Relaxed structures from a DFT study of Hf(NMe2)4 adsorbed on bare In0.5Ga0.5As(110)

They can include metastable forms and reference structures, such as a clean host or a free molecule. Learned potentials proposed many of the starting structures, and made any amorphous part.

A slab (40 As, 8 C, 20 Ga, 24 H, 1 Hf, 20 In and 4 N atoms), relaxed in r2SCAN+rVV10 with the first 32 atoms held:
117
Lattice="14.3476 0 0 -4.7253 13.5471 0 0 0 33" pbc="T T F"
As 2.444 0.86 5
As 12.024 4.247 5
As 7.255 7.634 5
As 2.487 11.021 5
As 9.668 0.518 5.185
As 4.9 3.905 5.185
As 0.132 7.292 5.185
As 9.711 10.679 5.185
In 9.822 3.061 5.726
In 5.054 6.448 5.726
In 0.286 9.835 5.726
In -4.482 13.222 5.726
Ga 2.691 3.124 5.833
Ga -2.077 6.511 5.833
Ga 7.503 9.898 5.833
Ga 2.734 13.285 5.833
As 5.932 0.875 7.337
In 13.05 3.345 7.277
As 1.163 4.262 7.337
In 8.282 6.731 7.277
As 10.743 7.649 7.337
In 3.514 10.118 7.277
As 5.975 11.035 7.337
In -1.255 13.505 7.277
Ga 5.899 3.35 7.38
Ga 1.131 6.737 7.38
Ga 10.71 10.124 7.38
Ga 5.942 13.51 7.38
As 13.013 0.725 7.492
As 8.245 4.112 7.492
As 3.476 7.498 7.492
As -1.292 10.885 7.492
As 9.536 0.842 9.428
As 4.798 4.208 9.438
As -0.033 7.635 9.386
As 2.291 0.645 9.546
In 2.345 3.266 9.458
Ga 9.475 3.327 9.494
As 11.832 4.101 9.511
Ga 4.759 6.697 9.462
In 11.854 6.724 9.539
As 7.123 7.447 9.546
Ga -0.088 10.117 9.538
In 7.156 10.069 9.467
As 2.282 10.856 9.514
As 9.619 10.967 9.45
Ga 9.543 13.448 9.464
In 2.35 13.478 9.496
As 13.062 0.866 11.391
As 3.572 7.631 11.409
Ga 13.02 3.319 11.532
As 8.333 4.237 11.511
In 1.153 6.68 11.501
Ga 3.467 10.09 11.541
As 1.028 4.077 11.561
Ga 8.312 6.716 11.624
As 5.81 10.873 11.561
As -1.195 10.958 11.614
Ga -1.275 13.427 11.626
As 5.797 0.691 11.665
In 5.874 3.322 11.702
In 10.664 10.085 11.736
In 5.897 13.487 11.667
As 10.672 7.441 11.759
Ga 2.589 3.071 13.097
Ga 7.346 9.842 13.102
Ga 2.671 13.155 13.141
In 9.855 3.048 13.245
In 5.018 6.486 13.205
In -4.517 13.352 13.183
Ga 12.118 6.373 13.522
In 0.266 9.886 13.537
As 2.554 0.747 13.775
As 12.236 3.937 13.757
As 0.048 7.283 13.755
As 7.336 7.503 13.773
As 2.708 10.812 13.752
As 9.353 10.918 13.922
As 9.45 0.587 13.966
As 4.64 4.03 13.957
H 9.891 8.05 14.496
H -3.073 9.047 14.868
C 10.681 8.195 15.237
H -2.236 11.182 15.194
N 11.525 7.006 15.391
H -0.779 12.171 15.35
H 9.898 5.678 15.699
N -0.49 10.107 15.746
C -1.32 11.318 15.777
H -0.46 5.237 16.081
C 10.822 5.998 16.196
H 10.209 8.48 16.179
H 11.453 5.121 16.342
H 1.28 5.27 16.323
Hf -1.093 8.055 16.264
H 1.237 11.222 16.311
H 1.381 9.488 16.543
C 0.681 10.327 16.612
C 0.318 5.495 16.807
H -1.597 11.591 16.801
H 10.56 6.417 17.173
N 0.237 6.889 17.206
H -3.179 10.186 17.227
H 0.2 4.829 17.673
H 0.369 10.452 17.658
H 2.247 7.167 17.797
N -2.062 8.557 18
C 1.227 7.228 18.202
C -3.013 9.646 18.158
H 10.357 9.272 18.499
H 1.068 8.239 18.58
H -2.668 10.37 18.91
H 1.175 6.542 19.059
H -1.278 7 19.18
C -1.961 7.843 19.264
H 11.405 7.461 19.578
H -1.607 8.505 20.068

A slab (40 As, 8 C, 20 Ga, 24 H, 1 Hf, 20 In and 4 N atoms), relaxed in r2SCAN+rVV10 with the first 32 atoms held:
117
Lattice="14.3476 0 0 -4.7253 13.5471 0 0 0 33" pbc="T T F"
As 2.444 0.86 5
As 12.024 4.247 5
As 7.255 7.634 5
As 2.487 11.021 5
As 9.668 0.518 5.185
As 4.9 3.905 5.185
As 0.132 7.292 5.185
As 9.711 10.679 5.185
In 9.822 3.061 5.726
In 5.054 6.448 5.726
In 0.286 9.835 5.726
In -4.482 13.222 5.726
Ga 2.691 3.124 5.833
Ga -2.077 6.511 5.833
Ga 7.503 9.898 5.833
Ga 2.734 13.285 5.833
As 5.932 0.875 7.337
In 13.05 3.345 7.277
As 1.163 4.262 7.337
In 8.282 6.731 7.277
As 10.743 7.649 7.337
In 3.514 10.118 7.277
As 5.975 11.035 7.337
In -1.255 13.505 7.277
Ga 5.899 3.35 7.38
Ga 1.131 6.737 7.38
Ga 10.71 10.124 7.38
Ga 5.942 13.51 7.38
As 13.013 0.725 7.492
As 8.245 4.112 7.492
As 3.476 7.498 7.492
As -1.292 10.885 7.492
As 9.569 0.822 9.439
As 4.724 4.237 9.39
As 9.577 11.007 9.427
As 2.249 0.715 9.509
Ga 9.537 3.311 9.46
Ga 4.682 6.717 9.515
In 11.938 6.678 9.454
As 7.046 7.468 9.509
As 0.047 7.583 9.45
Ga -0.037 10.067 9.471
In 7.118 10.09 9.495
As 2.333 10.818 9.542
In 2.386 13.439 9.464
Ga 9.514 13.49 9.495
In 2.255 3.342 9.567
As 11.906 4.058 9.556
As 8.333 4.244 11.393
As -1.229 11.021 11.412
As 13.097 0.853 11.516
In 5.911 3.304 11.517
Ga 8.249 6.703 11.523
As 10.571 7.503 11.52
Ga -1.29 13.484 11.53
As 5.79 0.695 11.572
As 3.563 7.567 11.561
Ga 3.495 10.035 11.609
Ga 13.079 3.331 11.656
In 1.074 6.674 11.735
In 10.671 10.115 11.663
As 5.844 10.846 11.667
In 5.914 13.478 11.704
As 1.106 4.042 11.828
Ga 12.053 6.438 13.071
Ga 7.462 9.781 13.138
Ga 2.619 13.205 13.098
In 9.75 3.083 13.197
In 0.24 9.901 13.203
In -4.438 13.23 13.248
In 5.09 6.557 13.443
Ga 2.609 3.034 13.603
As 7.521 7.436 13.74
As 2.669 0.568 13.755
As 4.875 3.941 13.802
As 12.049 4.121 13.776
As 2.593 10.873 13.769
As -0.279 7.452 13.915
As 9.391 0.626 13.955
As 9.51 10.765 13.965
H 2.729 8.184 14.484
H 2.159 6.58 14.891
H 0.422 4.731 15.036
H 0.114 3.001 15.21
C 2.785 7.411 15.258
N 4.156 6.961 15.5
N 2.122 3.578 15.552
C 0.68 3.846 15.62
H 4.905 8.921 15.803
H 6.551 5.491 16.107
Hf 3.745 4.971 16.244
H 2.321 7.807 16.166
H 1.803 1.587 16.256
C 4.881 7.947 16.307
H 3.464 2.147 16.38
H 7.187 3.872 16.359
C 2.421 2.464 16.475
H 5.911 7.627 16.469
H 0.35 3.996 16.652
C 6.617 4.681 16.84
H 0.91 6.155 16.917
N 5.303 4.222 17.256
H 4.391 8.076 17.279
H 2.221 2.773 17.51
H 5.849 2.243 17.748
H 7.196 5.057 17.695
N 2.709 5.592 17.897
C 1.35 6.113 17.913
C 5.39 3.133 18.202
H 1.325 7.131 18.328
H 0.694 5.496 18.544
H 4.402 2.858 18.572
H 6.005 3.412 19.068
H 4.268 5.292 19.282
C 3.232 5.623 19.255
H 3.187 6.641 19.667
H 2.639 4.984 19.926

A slab (40 As, 8 C, 20 Ga, 24 H, 1 Hf, 20 In and 4 N atoms), relaxed in r2SCAN+rVV10 with the first 32 atoms held:
117
Lattice="14.3476 0 0 -4.7253 13.5471 0 0 0 33" pbc="T T F"
As 2.444 0.86 5
As 12.024 4.247 5
As 7.255 7.634 5
As 2.487 11.021 5
As 9.668 0.518 5.185
As 4.9 3.905 5.185
As 0.132 7.292 5.185
As 9.711 10.679 5.185
In 9.822 3.061 5.726
In 5.054 6.448 5.726
In 0.286 9.835 5.726
In -4.482 13.222 5.726
Ga 2.691 3.124 5.833
Ga -2.077 6.511 5.833
Ga 7.503 9.898 5.833
Ga 2.734 13.285 5.833
As 5.932 0.875 7.337
In 13.05 3.345 7.277
As 1.163 4.262 7.337
In 8.282 6.731 7.277
As 10.743 7.649 7.337
In 3.514 10.118 7.277
As 5.975 11.035 7.337
In -1.255 13.505 7.277
Ga 5.899 3.35 7.38
Ga 1.131 6.737 7.38
Ga 10.71 10.124 7.38
Ga 5.942 13.51 7.38
As 13.013 0.725 7.492
As 8.245 4.112 7.492
As 3.476 7.498 7.492
As -1.292 10.885 7.492
As 9.536 0.843 9.428
As 4.798 4.208 9.438
As -0.032 7.636 9.387
As 9.62 10.968 9.45
As 2.291 0.646 9.546
In 2.345 3.267 9.458
Ga 9.475 3.327 9.494
As 11.833 4.102 9.511
Ga 4.758 6.697 9.462
In 11.855 6.725 9.538
As 7.123 7.448 9.546
Ga -0.087 10.117 9.537
In 7.157 10.069 9.467
As 2.283 10.857 9.514
Ga 9.543 13.449 9.464
In 2.35 13.479 9.497
As 13.062 0.868 11.39
As 3.573 7.633 11.409
Ga 13.021 3.321 11.531
As 8.334 4.238 11.511
In 1.152 6.682 11.504
Ga 3.469 10.092 11.54
As 1.028 4.079 11.561
Ga 8.312 6.718 11.624
As 5.811 10.874 11.561
As -1.193 10.959 11.614
Ga -1.274 13.428 11.626
As 5.798 0.692 11.666
In 5.874 3.323 11.702
In 10.666 10.087 11.736
In 5.897 13.488 11.667
As 10.674 7.443 11.758
Ga 2.59 3.073 13.097
Ga 7.348 9.844 13.102
Ga 2.672 13.156 13.141
In 9.856 3.049 13.245
In 5.019 6.488 13.205
In -4.516 13.355 13.182
Ga 12.119 6.376 13.521
In 0.269 9.887 13.537
As 2.554 0.749 13.775
As 12.236 3.939 13.756
As 0.05 7.284 13.759
As 7.336 7.505 13.773
As 2.712 10.813 13.751
As 9.354 10.921 13.921
As 9.452 0.588 13.966
As 4.64 4.032 13.957
H 9.893 8.056 14.482
H -3.076 9.054 14.872
C 10.676 8.198 15.231
H -2.214 11.21 15.187
H -0.746 12.181 15.348
N 11.52 7.01 15.388
H 9.897 5.677 15.694
N -0.485 10.114 15.744
C -1.299 11.335 15.773
H -0.454 5.244 16.079
C 10.818 6.002 16.193
H 10.194 8.478 16.17
H 11.452 5.127 16.343
Hf -1.103 8.065 16.262
H 1.257 11.205 16.312
H 1.282 5.286 16.353
H 1.375 9.469 16.547
C 0.687 10.318 16.612
C 0.309 5.504 16.819
H -1.576 11.611 16.796
H 10.552 6.423 17.168
N 0.212 6.896 17.221
H -3.18 10.215 17.189
H 0.179 4.835 17.681
H 0.374 10.45 17.657
H 2.209 7.177 17.855
N -2.086 8.583 17.985
C -3.028 9.682 18.126
C 1.18 7.236 18.239
H 10.337 9.32 18.461
H 1.012 8.247 18.614
H -2.683 10.409 18.875
H 1.112 6.55 19.094
H -1.335 7.021 19.18
C -2.008 7.873 19.253
H 11.349 7.505 19.557
H -1.655 8.534 20.059

A slab (40 As, 8 C, 20 Ga, 24 H, 1 Hf, 20 In and 4 N atoms), relaxed in r2SCAN+rVV10 with the first 32 atoms held:
117
Lattice="14.3476 0 0 -4.7253 13.5471 0 0 0 33" pbc="T T F"
As 2.444 0.86 5
As 12.024 4.247 5
As 7.255 7.634 5
As 2.487 11.021 5
As 9.668 0.518 5.185
As 4.9 3.905 5.185
As 0.132 7.292 5.185
As 9.711 10.679 5.185
In 9.822 3.061 5.726
In 5.054 6.448 5.726
In 0.286 9.835 5.726
In -4.482 13.222 5.726
Ga 2.691 3.124 5.833
Ga -2.077 6.511 5.833
Ga 7.503 9.898 5.833
Ga 2.734 13.285 5.833
As 5.932 0.875 7.337
In 13.05 3.345 7.277
As 1.163 4.262 7.337
In 8.282 6.731 7.277
As 10.743 7.649 7.337
In 3.514 10.118 7.277
As 5.975 11.035 7.337
In -1.255 13.505 7.277
Ga 5.899 3.35 7.38
Ga 1.131 6.737 7.38
Ga 10.71 10.124 7.38
Ga 5.942 13.51 7.38
As 13.013 0.725 7.492
As 8.245 4.112 7.492
As 3.476 7.498 7.492
As -1.292 10.885 7.492
As 9.549 0.835 9.438
As 4.802 4.212 9.448
As -0.029 7.629 9.367
As 9.605 10.989 9.436
As 2.289 0.657 9.534
In 2.354 3.273 9.479
Ga 9.448 3.317 9.506
As 11.814 4.079 9.508
Ga 4.745 6.698 9.472
In 11.863 6.704 9.526
As 7.102 7.453 9.536
Ga -0.062 10.11 9.496
In 7.146 10.075 9.478
As 2.306 10.86 9.531
In 2.357 13.49 9.501
Ga 9.537 13.467 9.48
As 3.572 7.607 11.438
As 13.117 0.829 11.473
Ga 13.102 3.302 11.458
As 8.26 4.224 11.513
In 1.146 6.628 11.46
As -1.215 11.008 11.513
As 1.07 4.033 11.602
Ga 8.246 6.701 11.617
Ga 3.505 10.066 11.556
As 5.841 10.868 11.612
Ga -1.264 13.504 11.624
As 5.814 0.728 11.661
As 10.582 7.486 11.674
In 10.66 10.098 11.701
In 5.932 13.492 11.672
In 5.745 3.365 11.796
Ga 7.386 9.793 13.134
Ga 2.67 13.19 13.144
In 9.798 3.057 13.237
In 0.359 9.867 13.229
In -4.426 13.211 13.23
In 4.989 6.465 13.286
Ga 12.021 6.552 13.408
Ga 2.182 3.188 13.635
As 12.175 4.106 13.558
As -0.025 7.332 13.646
As 2.601 0.707 13.779
As 7.343 7.461 13.794
As 2.699 10.835 13.781
As 9.474 0.594 13.979
As 9.438 10.768 13.972
As 4.51 4.042 14.053
H -0.507 2.161 14.666
N 0.957 3.562 15.322
N 11.814 6.637 15.429
C 0.16 2.324 15.514
H 10.314 5.139 15.469
H 2.271 6.364 15.487
H 0.819 1.457 15.634
H 9.703 6.793 15.602
H 11.133 8.648 15.592
H -1.454 8.443 15.712
Hf -0.601 5.314 15.788
C 10.518 6.122 15.897
C -2.416 8.002 15.976
H 1.995 7.996 16.096
H 11.43 3.419 16.326
H -0.45 2.398 16.417
H 2.548 2.671 16.434
H 2.582 4.436 16.398
C 1.964 6.931 16.37
C 1.924 3.573 16.454
N 0.636 6.542 16.809
H 10.513 6.029 16.988
H -2.5 7.983 17.068
H 2.705 6.76 17.163
C 11.801 3.51 17.348
H 1.395 3.59 17.413
N -1.388 4.39 17.417
H 12.061 2.499 17.692
H 0.198 8.416 17.674
C 0.223 7.351 17.941
H 10.982 3.87 17.984
H -0.772 7.067 18.286
C -0.86 4.38 18.771
H 0.049 4.972 18.844
H 0.919 7.239 18.784
H -0.622 3.353 19.082
H -1.593 4.771 19.491

A slab (40 As, 20 Ga and 20 In atoms), relaxed in r2SCAN+rVV10 with the first 32 atoms held:
80
Lattice="14.3476 0 0 -4.7253 13.5471 0 0 0 26" pbc="T T F"
As 2.444 0.86 5
As 12.024 4.247 5
As 7.255 7.634 5
As 2.487 11.021 5
As 9.668 0.518 5.185
As 4.9 3.905 5.185
As 0.132 7.292 5.185
As 9.711 10.679 5.185
In 9.822 3.061 5.726
In 5.054 6.448 5.726
In 0.286 9.835 5.726
In -4.482 13.222 5.726
Ga 2.691 3.124 5.833
Ga -2.077 6.511 5.833
Ga 7.503 9.898 5.833
Ga 2.734 13.285 5.833
As 5.932 0.875 7.337
In 13.05 3.345 7.277
As 1.163 4.262 7.337
In 8.282 6.731 7.277
As 10.743 7.649 7.337
In 3.514 10.118 7.277
As 5.975 11.035 7.337
In -1.255 13.505 7.277
Ga 5.899 3.35 7.38
Ga 1.131 6.737 7.38
Ga 10.71 10.124 7.38
Ga 5.942 13.51 7.38
As 13.013 0.725 7.492
As 8.245 4.112 7.492
As 3.476 7.498 7.492
As -1.292 10.885 7.492
As 9.555 0.828 9.436
As 4.786 4.215 9.435
As 0.018 7.601 9.435
As 9.598 10.988 9.436
As 2.276 0.681 9.533
In 2.324 3.305 9.484
Ga 9.487 3.312 9.484
As 11.855 4.068 9.533
Ga 4.72 6.7 9.484
In 11.902 6.693 9.484
As 7.087 7.455 9.533
Ga -0.05 10.086 9.484
In 7.136 10.079 9.485
As 2.318 10.842 9.533
In 2.367 13.466 9.485
Ga 9.53 13.473 9.484
As 13.093 0.837 11.476
As 8.323 4.223 11.476
As 3.555 7.61 11.476
As -1.212 10.996 11.477
As 5.806 0.699 11.631
Ga 13.039 3.303 11.587
As 1.038 4.086 11.631
Ga 8.27 6.688 11.587
As 10.617 7.472 11.632
Ga 3.501 10.075 11.587
As 5.848 10.859 11.631
Ga -1.267 13.461 11.587
In 5.863 3.325 11.691
In 1.094 6.711 11.692
In 10.675 10.098 11.693
In 5.907 13.485 11.692
Ga 2.617 3.021 13.135
Ga -2.152 6.407 13.137
Ga 7.428 9.795 13.135
Ga 2.66 13.181 13.136
In 9.837 3.082 13.242
In 5.069 6.47 13.241
In 0.303 9.855 13.242
In -4.466 13.244 13.241
As 2.609 0.677 13.781
As 12.187 4.064 13.781
As 7.419 7.451 13.781
As 2.652 10.838 13.781
As 9.441 0.615 13.968
As 4.672 4.002 13.967
As -0.096 7.388 13.968
As 9.483 10.776 13.967

The free adsorbate (8 C, 24 H, 1 Hf and 4 N atoms), relaxed in r2SCAN+rVV10:
37
pbc="F F F"
Hf 0.017 -0.021 -0.013
C 1.652 -2.734 -0.339
N 1.486 -1.407 0.204
C 2.611 -1.001 1.023
H 2.552 -2.806 -0.969
H 1.752 -3.49 0.454
H 0.792 -3.004 -0.955
H 2.744 -1.656 1.897
H 2.471 0.021 1.398
H 3.555 -1.01 0.457
C 0.371 3.06 -0.288
N 0.826 1.735 -0.649
C 2.015 1.784 -1.475
H -0.517 3.004 0.346
H 1.14 3.62 0.266
H 0.113 3.656 -1.176
H 2.843 2.305 -0.97
H 1.831 2.312 -2.422
H 2.358 0.775 -1.72
C -2.155 -1.765 -1.034
N -1.315 -0.645 -1.412
C -1.643 -0.136 -2.723
H -1.902 -2.119 -0.027
H -2.037 -2.616 -1.721
H -3.222 -1.494 -1.025
H -1.001 0.71 -2.973
H -1.513 -0.904 -3.501
H -2.689 0.203 -2.778
C -0.567 -0.104 3.08
N -0.976 0.272 1.746
C -2.284 0.893 1.74
H 0.415 -0.583 3.064
H -0.505 0.767 3.749
H -1.274 -0.813 3.539
H -2.593 1.138 0.718
H -3.054 0.23 2.165
H -2.299 1.825 2.325
